Relaxed crystal structures

Au2AlBO4 (I-4), relaxed in r2SCAN:
{"group": "I-4", "cell": {"a": 4.827, "c": 7.617}, "sites": [["Au", "2a", 0, 0, 0], ["Au", "2c", 0, 0.5, 0.25], ["Al", "2b", 0, 0, 0.5], ["B", "2d", 0, 0.5, 0.75], ["O", "8g", 0.107, 0.2753, 0.6368]]}

Na2AlBO4 (I-4), no spin, relaxed in r2SCAN:
{"group": "I-4", "cell": {"a": 4.857, "c": 6.967}, "sites": [["Na", "2a", 0, 0, 0], ["Na", "2c", 0, 0.5, 0.25], ["Al", "2b", 0, 0, 0.5], ["B", "2d", 0, 0.5, 0.75], ["O", "8g", 0.1295, 0.2791, 0.632]]}

Na2GaBO4 (I-4), no spin, relaxed in r2SCAN:
{"group": "I-4", "cell": {"a": 4.93, "c": 6.959}, "sites": [["Na", "2a", 0, 0, 0], ["Na", "2c", 0, 0.5, 0.25], ["Ga", "2b", 0, 0, 0.5], ["B", "2d", 0, 0.5, 0.75], ["O", "8g", 0.1426, 0.2884, 0.6346]]}
